Relaxed structures: R3m InSe(0001) on P-3m1 CaI2(0001)

4 cells of InSe(0001) on 3 of CaI2(0001), with [11-20] along [1-100]; the film is strained by −3.7% and −3.7% in the plane and +2.5% along its normal. The learned potential PET-MAD placed the film on the substrate, for up to three pairs of terminations. DFT then relaxed up to 6 Å on each side of the interface, with the rest of the substrate held and the rest of the film rigid, and the same atoms of each slab alone.

The interface (9 Ca, 18 I, 24 In and 24 Se atoms), relaxed in r2SCAN+rVV10:
75
Lattice="0 7.7468 0 -6.7089 -3.8734 0 0 0 57.6" pbc="T T F"
I -2.238 1.289 6.852
I -4.475 5.162 6.852
I -0.002 5.162 6.852
Ca -4.476 -0.005 8.618
Ca -2.24 3.868 8.618
Ca -0.004 7.742 8.618
I -2.237 -1.291 10.395
I -4.473 2.583 10.395
I -0.001 2.583 10.395
I -4.473 -2.582 13.86
I -2.236 1.291 13.86
I 0 5.165 13.86
Ca -4.473 0 15.639
Ca 0 0 15.639
Ca -2.236 3.873 15.639
I -2.236 -1.291 17.418
I -4.473 2.582 17.418
I 0 2.582 17.418
I -2.224 1.298 20.848
I -4.475 5.149 20.847
I -0.011 5.175 20.847
Ca -6.708 -3.873 22.628
Ca -4.474 0.001 22.583
Ca -2.235 3.873 22.62
I -6.686 -1.273 24.386
I -2.261 -1.277 24.377
I -4.466 2.561 24.385
Se -4.565 0.113 27.969
Se -1.229 2.044 27.997
Se -4.57 4.008 27.995
Se -1.193 5.917 28.003
In -3.441 -1.809 29.335
In -0.092 0.115 29.348
In -3.468 2.053 29.333
In -0.081 3.973 29.336
In -3.445 -1.815 32.113
In -0.092 0.117 32.121
In -3.449 2.057 32.113
In -0.088 3.99 32.113
Se -4.565 0.118 33.465
Se -1.21 2.055 33.465
Se -4.565 3.992 33.465
Se -1.21 5.928 33.465
Se -5.679 -1.816 36.63
Se -2.325 0.121 36.63
Se -5.679 2.057 36.63
Se -2.325 3.994 36.63
In -4.561 0.121 37.979
In -1.207 2.058 37.979
In -4.561 3.994 37.979
In -1.207 5.931 37.979
In -4.564 0.118 40.757
In -1.21 2.054 40.757
In -4.564 3.991 40.757
In -1.21 5.928 40.757
Se -5.683 -1.818 42.106
Se -2.328 0.118 42.106
Se -5.683 2.055 42.106
Se -2.328 3.992 42.106
Se -3.443 -1.816 45.271
Se -0.088 0.121 45.271
Se -3.443 2.057 45.271
Se -0.088 3.994 45.271
In -5.68 -1.816 46.621
In -2.325 0.121 46.621
In -5.68 2.057 46.621
In -2.325 3.994 46.621
In -5.683 -1.82 49.399
In -2.329 0.117 49.399
In -5.683 2.053 49.399
In -2.329 3.99 49.399
Se -3.447 -1.821 50.748
Se -0.092 0.116 50.748
Se -3.447 2.052 50.748
Se -0.092 3.989 50.748

The strained slab of R3m InSe(0001) alone (24 In and 24 Se atoms), relaxed in r2SCAN+rVV10:
48
Lattice="0 7.7468 0 -6.7089 -3.8734 0 0 0 35.84" pbc="T T F"
Se -4.567 0.115 6.542
Se -1.213 2.051 6.542
Se -4.568 3.99 6.542
Se -1.213 5.922 6.542
In -3.45 -1.822 7.893
In -0.095 0.114 7.892
In -3.45 2.053 7.892
In -0.094 3.986 7.892
In -3.446 -1.818 10.668
In -0.092 0.118 10.669
In -3.447 2.055 10.668
In -0.093 3.992 10.668
Se -4.565 0.118 12.015
Se -1.21 2.055 12.015
Se -4.565 3.992 12.015
Se -1.21 5.928 12.015
Se -5.679 -1.816 15.18
Se -2.325 0.121 15.18
Se -5.679 2.057 15.18
Se -2.325 3.994 15.18
In -4.561 0.121 16.529
In -1.207 2.058 16.529
In -4.561 3.994 16.529
In -1.207 5.931 16.529
In -4.564 0.118 19.307
In -1.21 2.054 19.307
In -4.564 3.991 19.307
In -1.21 5.928 19.307
Se -5.683 -1.818 20.657
Se -2.328 0.118 20.657
Se -5.683 2.055 20.657
Se -2.328 3.992 20.657
Se -3.443 -1.816 23.822
Se -0.088 0.121 23.822
Se -3.443 2.057 23.822
Se -0.088 3.994 23.822
In -5.68 -1.816 25.171
In -2.325 0.121 25.171
In -5.68 2.057 25.171
In -2.325 3.994 25.171
In -5.683 -1.82 27.949
In -2.329 0.117 27.949
In -5.683 2.053 27.949
In -2.329 3.99 27.949
Se -3.447 -1.821 29.298
Se -0.092 0.116 29.298
Se -3.447 2.052 29.298
Se -0.092 3.989 29.298
